Relaxed structures: P63/mmc SrAgP(0001) on I4/mmm Sr4As2O(101)

8 cells of SrAgP(0001) on 3 of Sr4As2O(101), with [4-510] along [1-3-1]; the film is strained by −3.2% and −4.6% in the plane and +3.2% along its normal. The learned potential PET-MAD placed the film on the substrate, for up to three pairs of terminations. DFT then relaxed up to 6 Å on each side of the interface, with the rest of the substrate held and the rest of the film rigid, and the same atoms of each slab alone.

The interface (48 Ag, 30 As, 15 O, 48 P and 108 Sr atoms), relaxed in r2SCAN+rVV10:
249
Lattice="-7.2583 -8.5025 0 7.2583 -8.5025 0 0 0 64" pbc="T T F"
Sr -2.425 -10.311 7.169
Sr 2.414 -10.311 7.169
Sr -0.005 -1.808 7.169
O -4.843 -9.693 7.352
O -0.004 -9.693 7.352
O 4.834 -9.693 7.352
Sr -4.844 -7.552 8.432
Sr -0.005 -7.552 8.432
Sr 4.833 -7.552 8.432
As -2.42 -12.968 9.057
As 2.419 -12.968 9.057
As 0 -4.466 9.057
Sr -4.84 -10.999 9.427
Sr -0.001 -10.999 9.427
Sr 4.838 -10.999 9.427
As -2.423 -8.685 10.146
As 2.416 -8.685 10.146
As -0.004 -0.183 10.146
Sr 0 -14.178 11.1
Sr -2.419 -5.675 11.1
Sr 2.42 -5.675 11.1
Sr -2.42 -11.445 11.851
O 0 -11.411 11.857
Sr 2.419 -11.445 11.851
O -2.419 -2.908 11.857
Sr -0.001 -2.942 11.851
O 2.42 -2.908 11.857
Sr -4.839 -8.79 12.638
Sr 0 -8.79 12.638
Sr 4.839 -8.79 12.638
As -4.839 -5.807 13.523
As 0 -5.807 13.523
As 4.839 -5.807 13.523
Sr 0 -12.186 14.153
Sr -2.419 -3.683 14.153
Sr 2.419 -3.683 14.153
As -2.419 -10.063 14.784
As 2.419 -10.063 14.784
As 0 -1.56 14.784
Sr 0 -15.582 15.669
Sr -2.419 -7.08 15.669
Sr 2.419 -7.08 15.669
Sr -2.419 -12.874 16.473
O 0 -12.874 16.473
Sr 2.419 -12.874 16.473
O -2.419 -4.372 16.473
Sr 0 -4.372 16.473
O 2.419 -4.372 16.473
Sr -4.839 -10.167 17.277
Sr 0 -10.167 17.277
Sr 4.839 -10.167 17.277
As -4.839 -7.184 18.162
As 0 -7.184 18.162
As 4.839 -7.184 18.162
Sr 0 -13.563 18.792
Sr -2.419 -5.06 18.792
Sr 2.419 -5.06 18.792
As -2.419 -11.44 19.422
As 2.419 -11.44 19.422
As 0 -2.937 19.422
Sr 0 -16.959 20.308
Sr -2.419 -8.456 20.308
Sr 2.419 -8.456 20.308
O 0 -14.251 21.112
Sr -4.839 -5.749 21.112
O -2.419 -5.749 21.112
Sr 0 -5.749 21.112
O 2.419 -5.749 21.112
Sr 4.839 -5.749 21.112
Sr 0 -11.544 21.915
Sr -2.419 -3.041 21.915
Sr 2.419 -3.041 21.915
As -4.839 -8.56 22.801
As 0 -8.56 22.801
As 4.839 -8.56 22.801
Sr 0 -14.94 23.431
Sr -2.419 -6.437 23.431
Sr 2.419 -6.437 23.431
As 2.425 -12.773 23.985
As -2.428 -12.743 23.976
As 0.001 -4.263 24.02
Sr 2.389 -9.725 24.938
Sr -2.349 -9.726 24.954
Sr -0.021 -1.238 25.019
Sr 4.826 -7.133 25.699
O -0.007 -15.679 25.789
Sr -4.837 -7.189 25.759
O 2.417 -7.191 25.762
O -2.422 -7.066 25.828
Sr 0.004 -7.104 25.798
Sr -0.011 -12.858 26.284
Sr -2.418 -4.421 26.345
Sr 2.388 -4.341 26.441
As 0.033 -9.84 27.348
As 4.91 -9.888 27.359
As -4.922 -9.808 27.64
As -2.435 -13.938 28.172
As 2.285 -13.907 28.17
Sr -0.034 -15.998 28.297
Sr 2.435 -7.552 28.273
Sr -2.417 -7.438 28.424
As 0.105 -5.553 28.464
Sr -2.276 -11.145 28.919
Sr 2.422 -11.101 28.919
Sr -0.114 -2.796 29.279
Ag 4.719 -9.285 29.919
Ag -4.551 -9.432 30.364
Ag 3.281 -5.253 30.356
Ag -4.003 -5.243 30.529
P 3.748 -7.543 31.302
P 4.302 -11.607 31.353
P -3.319 -7.477 31.386
P -3.638 -11.579 31.489
Sr -2.28 -13.785 32.99
Sr 1.785 -11.692 33.072
Sr -2.282 -9.575 33.077
Sr 5.03 -9.469 33.148
Sr -5.641 -7.438 33.113
Sr 1.517 -7.323 33.061
Sr -2.129 -5.354 33.062
Sr 1.432 -3.16 33.266
Ag 0.289 -13.777 35.095
P -0.884 -11.668 35.106
Ag 0.295 -9.555 35.086
P -0.908 -15.882 35.195
P 2.722 -13.794 35.223
Ag -3.324 -11.673 35.19
Ag 3.955 -11.674 35.232
Ag -3.321 -7.422 35.214
P -0.888 -7.44 35.232
Ag 3.907 -7.396 35.209
Ag 0.255 -5.305 35.229
P 2.694 -5.285 35.245
Ag 0.262 -1.002 35.21
P -4.558 -9.542 35.329
P 2.711 -9.541 35.264
P -0.892 -3.156 35.368
Sr -2.124 -13.79 37.347
Sr 1.506 -11.665 37.347
Sr -2.124 -9.539 37.347
Sr 5.135 -9.539 37.347
Sr -5.753 -7.413 37.347
Sr 1.506 -7.413 37.347
Sr -2.124 -5.288 37.347
Sr 1.506 -3.162 37.347
Ag -0.913 -15.916 39.478
P 0.285 -13.79 39.477
Ag 2.716 -13.79 39.478
P -3.344 -11.665 39.477
Ag -0.913 -11.665 39.478
P 3.914 -11.665 39.477
Ag -4.542 -9.539 39.478
P 0.285 -9.539 39.477
Ag 2.716 -9.539 39.478
P -3.344 -7.413 39.477
Ag -0.913 -7.413 39.478
P 3.914 -7.413 39.477
P 0.285 -5.288 39.477
Ag 2.716 -5.288 39.478
Ag -0.913 -3.162 39.478
P 0.285 -1.037 39.477
Sr -2.124 -13.792 41.608
Sr 1.505 -11.666 41.608
Sr -2.124 -9.54 41.608
Sr 5.134 -9.54 41.608
Sr -5.753 -7.415 41.608
Sr 1.505 -7.415 41.608
Sr -2.124 -5.289 41.608
Sr 1.505 -3.163 41.608
P -0.902 -15.916 43.737
Ag 0.293 -13.791 43.736
P 2.727 -13.791 43.737
Ag -3.336 -11.665 43.736
P -0.902 -11.665 43.737
Ag 3.923 -11.665 43.736
P -4.531 -9.539 43.737
Ag 0.293 -9.54 43.736
P 2.727 -9.539 43.737
Ag -3.336 -7.414 43.736
P -0.902 -7.414 43.737
Ag 3.923 -7.414 43.736
Ag 0.293 -5.288 43.736
P 2.727 -5.288 43.737
P -0.902 -3.162 43.737
Ag 0.293 -1.037 43.736
Sr -2.124 -13.79 45.866
Sr 1.506 -11.665 45.866
Sr -2.124 -9.539 45.866
Sr 5.135 -9.539 45.866
Sr -5.753 -7.413 45.866
Sr 1.506 -7.413 45.866
Sr -2.124 -5.288 45.866
Sr 1.506 -3.162 45.866
Ag -0.913 -15.916 47.996
P 0.285 -13.79 47.996
Ag 2.716 -13.79 47.996
P -3.344 -11.665 47.996
Ag -0.913 -11.665 47.996
P 3.914 -11.665 47.996
Ag -4.542 -9.539 47.996
P 0.285 -9.539 47.996
Ag 2.716 -9.539 47.996
P -3.344 -7.413 47.996
Ag -0.913 -7.413 47.996
P 3.914 -7.413 47.996
P 0.285 -5.288 47.996
Ag 2.716 -5.288 47.996
Ag -0.913 -3.162 47.996
P 0.285 -1.037 47.996
Sr -2.124 -13.792 50.127
Sr 1.505 -11.666 50.127
Sr -2.124 -9.54 50.127
Sr 5.134 -9.54 50.127
Sr -5.753 -7.415 50.127
Sr 1.505 -7.415 50.127
Sr -2.124 -5.289 50.127
Sr 1.505 -3.163 50.127
P -0.911 -15.916 52.208
Ag 0.309 -13.791 52.215
P 2.733 -13.79 52.247
P -0.911 -11.665 52.208
P -4.526 -9.539 52.247
Ag 0.309 -9.54 52.215
P 2.733 -9.539 52.247
P -0.911 -7.413 52.208
Ag 0.309 -5.289 52.215
P 2.733 -5.287 52.247
P -0.911 -3.162 52.208
Ag 0.309 -1.037 52.215
Ag -3.35 -11.665 52.33
Ag 3.908 -11.665 52.33
Ag -3.35 -7.413 52.33
Ag 3.908 -7.413 52.33
Sr -2.037 -13.792 54.335
Sr -2.037 -9.54 54.335
Sr 5.221 -9.54 54.335
Sr -2.037 -5.289 54.335
Sr 1.408 -11.664 54.394
Sr -5.851 -7.413 54.394
Sr 1.408 -7.413 54.394
Sr 1.408 -3.162 54.394
P 0.286 -13.79 56.169
P 0.286 -9.539 56.169
P 0.286 -5.288 56.169
P 0.286 -1.036 56.169
Ag -0.531 -15.916 56.823
Ag -0.531 -11.665 56.823
Ag -0.531 -7.414 56.823
Ag -0.531 -3.162 56.823

The strained slab of P63/mmc SrAgP(0001) alone (48 Ag, 48 P and 48 Sr atoms), relaxed in r2SCAN+rVV10:
144
Lattice="-7.2583 -8.5025 0 7.2583 -8.5025 0 0 0 40.32" pbc="T T F"
Ag -4.18 -9.538 7.13
Ag 3.079 -9.539 7.13
Ag -4.178 -5.287 7.13
Ag 3.077 -5.288 7.13
P -3.382 -11.664 7.774
P 3.879 -11.664 7.775
P -3.379 -7.413 7.775
P 3.877 -7.413 7.775
Sr -2.235 -13.79 9.512
Sr 1.58 -11.665 9.548
Sr -2.234 -9.54 9.513
Sr 5.024 -9.538 9.513
Sr -5.678 -7.414 9.547
Sr 1.579 -7.414 9.548
Sr -2.234 -5.288 9.514
Sr 1.579 -3.163 9.547
P -0.907 -15.916 11.605
Ag 0.268 -13.79 11.587
Ag -3.34 -11.665 11.633
P -0.907 -11.665 11.605
Ag 3.918 -11.665 11.633
Ag 0.268 -9.539 11.587
Ag -3.34 -7.414 11.633
P -0.907 -7.413 11.607
Ag 3.918 -7.413 11.633
Ag 0.268 -5.288 11.588
P -0.907 -3.162 11.607
Ag 0.268 -1.036 11.587
P 2.697 -13.79 11.715
P -4.561 -9.539 11.714
P 2.697 -9.539 11.715
P 2.697 -5.288 11.715
Sr -2.139 -13.791 13.771
Sr 1.49 -11.665 13.771
Sr -2.139 -9.539 13.771
Sr 5.119 -9.539 13.771
Sr -5.768 -7.414 13.771
Sr 1.49 -7.414 13.771
Sr -2.139 -5.288 13.771
Sr 1.49 -3.162 13.771
P 0.269 -13.791 15.902
Ag 2.701 -13.791 15.902
P -3.36 -11.665 15.902
Ag -0.928 -11.665 15.902
P 3.899 -11.665 15.902
Ag -4.557 -9.539 15.902
P 0.269 -9.539 15.902
Ag 2.701 -9.539 15.902
P -3.36 -7.414 15.902
Ag -0.928 -7.414 15.902
P 3.898 -7.414 15.902
Ag 6.33 -7.414 15.902
P 0.269 -5.288 15.902
Ag 2.701 -5.288 15.902
Ag -0.928 -3.162 15.902
P 0.269 -1.037 15.902
Sr -2.139 -13.792 18.032
Sr 1.49 -11.666 18.032
Sr -2.139 -9.541 18.032
Sr 5.119 -9.541 18.032
Sr -5.768 -7.415 18.032
Sr 1.49 -7.415 18.032
Sr -2.139 -5.29 18.032
Sr 1.49 -3.164 18.032
P -0.918 -15.916 20.162
Ag 0.278 -13.791 20.16
P 2.712 -13.791 20.162
Ag -3.351 -11.666 20.16
P -0.918 -11.665 20.162
Ag 3.907 -11.666 20.16
P -4.547 -9.54 20.162
Ag 0.278 -9.54 20.16
P 2.712 -9.54 20.162
Ag -3.351 -7.414 20.16
P -0.918 -7.414 20.162
Ag 3.907 -7.414 20.16
Ag 0.278 -5.289 20.16
P 2.712 -5.288 20.162
P -0.918 -3.163 20.162
Ag 0.278 -1.038 20.16
Sr -2.139 -13.791 22.29
Sr 1.49 -11.665 22.29
Sr -2.139 -9.539 22.29
Sr 5.119 -9.539 22.29
Sr -5.768 -7.414 22.29
Sr 1.49 -7.414 22.29
Sr -2.139 -5.288 22.29
Sr 1.49 -3.162 22.29
P 0.269 -13.791 24.421
Ag 2.701 -13.791 24.421
P -3.36 -11.665 24.421
Ag -0.928 -11.665 24.421
P 3.899 -11.665 24.421
Ag -4.557 -9.539 24.421
P 0.269 -9.539 24.421
Ag 2.701 -9.539 24.421
P -3.36 -7.414 24.421
Ag -0.928 -7.414 24.421
P 3.898 -7.414 24.421
Ag 6.33 -7.414 24.421
P 0.269 -5.288 24.421
Ag 2.701 -5.288 24.421
Ag -0.928 -3.162 24.421
P 0.269 -1.037 24.421
Sr -2.139 -13.792 26.551
Sr 1.49 -11.666 26.551
Sr -2.139 -9.541 26.551
Sr 5.119 -9.541 26.551
Sr -5.768 -7.415 26.551
Sr 1.49 -7.415 26.551
Sr -2.139 -5.29 26.551
Sr 1.49 -3.164 26.551
P -0.927 -15.916 28.633
Ag 0.294 -13.792 28.639
P -0.927 -11.665 28.633
Ag 0.294 -9.54 28.639
P -0.927 -7.414 28.633
Ag 0.294 -5.289 28.639
P -0.927 -3.162 28.633
Ag 0.294 -1.038 28.639
P 2.717 -13.79 28.671
P -4.541 -9.539 28.671
P 2.717 -9.539 28.671
P 2.717 -5.288 28.671
Ag -3.366 -11.665 28.754
Ag 3.893 -11.665 28.754
Ag -3.366 -7.414 28.754
Ag 3.893 -7.414 28.754
Sr -2.052 -13.792 30.76
Sr 1.392 -11.665 30.819
Sr -2.052 -9.541 30.76
Sr 5.206 -9.541 30.76
Sr -5.866 -7.413 30.819
Sr 1.392 -7.413 30.819
Sr -2.052 -5.289 30.76
Sr 1.392 -3.162 30.819
P 0.271 -13.79 32.593
P 0.271 -9.539 32.593
P 0.271 -5.288 32.593
P 0.271 -1.037 32.593
Ag -0.547 -15.916 33.247
Ag -0.547 -11.665 33.247
Ag -0.547 -7.414 33.247
Ag -0.547 -3.163 33.247
